Relaxed structures: Fm-3m NbN(100) on P63/mmc Pm(0001)

6 cells of NbN(100) on 5 of Pm(0001), with [01-1] along [1-100]; the film is strained by +1.8% and −2.1% in the plane and +0.3% along its normal. The learned potential PET-MAD placed the film on the substrate, for up to three pairs of terminations. DFT then relaxed up to 6 Å on each side of the interface, with the rest of the substrate held and the rest of the film rigid, and the same atoms of each slab alone.

The interface (36 N, 36 Nb and 20 Pm atoms), relaxed in r2SCAN+rVV10:
92
Lattice="0 6.3401 0 -9.1512 -3.1701 0 0 0 35.84" pbc="T T F"
Pm -9.136 -1.063 6.553
Pm -5.476 -1.063 6.553
Pm -7.306 2.107 6.553
Pm -3.645 2.107 6.553
Pm -1.815 5.277 6.553
Pm -7.302 -0.009 9.411
Pm -3.641 -0.009 9.411
Pm -9.132 3.161 9.411
Pm -5.472 3.161 9.411
Pm -1.811 3.161 9.411
Pm -9.121 -1.087 12.292
Pm -5.491 -1.077 12.281
Pm -3.601 2.103 12.346
Pm -7.319 2.03 12.353
Pm -1.888 5.276 12.374
Pm -7.273 -2.272 15.188
Pm -1.523 0.884 15.386
Pm -3.895 4.022 15.355
Pm -5.046 0.85 15.541
Pm -0.288 4.069 15.49
N -7.285 -2.294 17.622
N -7.293 0.909 17.802
N -4.23 4.045 17.828
N -4.304 0.877 17.927
N -1.222 0.909 17.856
N -1.077 4.066 17.851
Nb -5.834 -0.803 18.076
Nb -2.698 -0.762 18.058
Nb -8.711 -0.749 18.076
Nb -5.819 2.545 18.072
Nb -2.671 2.535 18.072
Nb -8.779 2.614 18.067
Nb -7.364 -2.327 20.076
Nb -7.181 0.878 20.108
Nb -4.389 0.878 20.091
Nb -1.123 0.857 20.123
Nb -1.306 4.025 20.064
Nb -4.107 4.065 20.097
N -5.735 -0.816 20.207
N -8.838 -0.631 20.208
N -2.727 -0.592 20.202
N -8.832 2.34 20.22
N -2.739 2.337 20.212
N -5.735 2.571 20.21
N -7.292 -2.377 22.291
N -4.235 0.779 22.347
N -7.29 1.065 22.335
N -1.193 1.052 22.332
N -1.183 3.957 22.317
N -4.244 4.228 22.316
Nb -8.665 -0.653 22.425
Nb -5.922 -0.66 22.422
Nb -2.565 -0.676 22.422
Nb -8.955 2.511 22.424
Nb -5.607 2.51 22.435
Nb -2.862 2.513 22.425
Nb -7.279 -2.353 24.559
N -8.804 -0.768 24.559
N -5.754 -0.768 24.559
N -2.703 -0.768 24.559
Nb -7.279 0.817 24.559
Nb -4.228 0.817 24.559
Nb -1.178 0.817 24.559
N -8.804 2.402 24.559
N -5.754 2.402 24.559
N -2.703 2.402 24.559
Nb -4.228 3.987 24.559
Nb -1.178 3.987 24.559
N -7.278 -2.35 26.724
N -7.278 0.82 26.724
N -4.228 0.82 26.724
N -1.177 0.82 26.724
N -4.228 3.99 26.724
N -1.177 3.99 26.724
Nb -8.803 -0.766 26.914
Nb -5.753 -0.766 26.914
Nb -2.703 -0.766 26.914
Nb -8.803 2.404 26.914
Nb -5.753 2.404 26.914
Nb -2.703 2.404 26.914
Nb -7.272 -2.353 28.838
Nb -7.272 0.817 28.838
Nb -4.221 0.817 28.838
Nb -1.171 0.817 28.838
Nb -4.221 3.987 28.838
Nb -1.171 3.987 28.838
N -8.795 -0.767 29.111
N -5.745 -0.767 29.111
N -2.695 -0.767 29.111
N -8.795 2.403 29.111
N -5.745 2.403 29.111
N -2.695 2.403 29.111

The strained slab of Fm-3m NbN(100) alone (36 N and 36 Nb atoms), relaxed in r2SCAN+rVV10:
72
Lattice="0 6.3401 0 -9.1512 -3.1701 0 0 0 25.6" pbc="T T F"
N -7.091 0.601 7.15
N -4.012 0.586 7.141
N -7.062 3.756 7.142
N -0.962 3.756 7.142
N -0.99 0.601 7.15
N -4.041 3.771 7.15
Nb -8.593 -1.013 7.465
Nb -5.549 -0.964 7.472
Nb -8.6 2.206 7.473
Nb -5.542 2.157 7.465
Nb -2.499 2.206 7.473
Nb -2.492 5.327 7.465
Nb -4.163 0.517 9.445
Nb -7.214 3.688 9.445
Nb -1.113 3.688 9.445
N -5.563 -1.185 9.543
N -8.598 -0.921 9.539
Nb -6.951 0.546 9.461
Nb -0.85 0.546 9.461
N -8.614 1.984 9.543
N -2.513 1.984 9.543
N -5.548 2.249 9.539
Nb -3.901 3.716 9.461
N -2.497 5.419 9.539
N -4.008 0.475 11.669
N -7.068 0.733 11.665
N -0.967 0.733 11.665
N -7.058 3.645 11.669
N -0.957 3.645 11.669
N -4.018 3.903 11.665
Nb -8.437 -0.977 11.765
Nb -5.681 -0.974 11.763
Nb -8.732 2.196 11.763
Nb -5.387 2.192 11.765
Nb -2.631 2.196 11.763
Nb -2.337 5.363 11.765
N -8.578 -1.13 13.892
N -5.528 -1.13 13.892
Nb -7.053 0.455 13.892
Nb -4.003 0.455 13.892
Nb -0.952 0.455 13.892
N -8.578 2.04 13.892
N -5.528 2.04 13.892
N -2.478 2.04 13.892
Nb -7.053 3.626 13.892
Nb -4.003 3.626 13.892
Nb -0.952 3.626 13.892
N -2.478 5.21 13.892
N -7.052 0.458 16.057
N -4.002 0.458 16.057
N -0.951 0.458 16.057
N -7.052 3.628 16.057
N -4.002 3.628 16.057
N -0.951 3.628 16.057
Nb -8.578 -1.127 16.247
Nb -5.527 -1.127 16.247
Nb -8.578 2.043 16.247
Nb -5.527 2.043 16.247
Nb -2.477 2.043 16.247
Nb -2.477 5.213 16.247
Nb -7.046 0.456 18.171
Nb -3.996 0.456 18.171
Nb -0.945 0.456 18.171
Nb -7.046 3.626 18.171
Nb -3.996 3.626 18.171
Nb -0.945 3.626 18.171
N -8.57 -1.128 18.445
N -5.519 -1.128 18.445
N -8.57 2.042 18.445
N -5.519 2.042 18.445
N -2.469 2.042 18.445
N -2.469 5.212 18.445
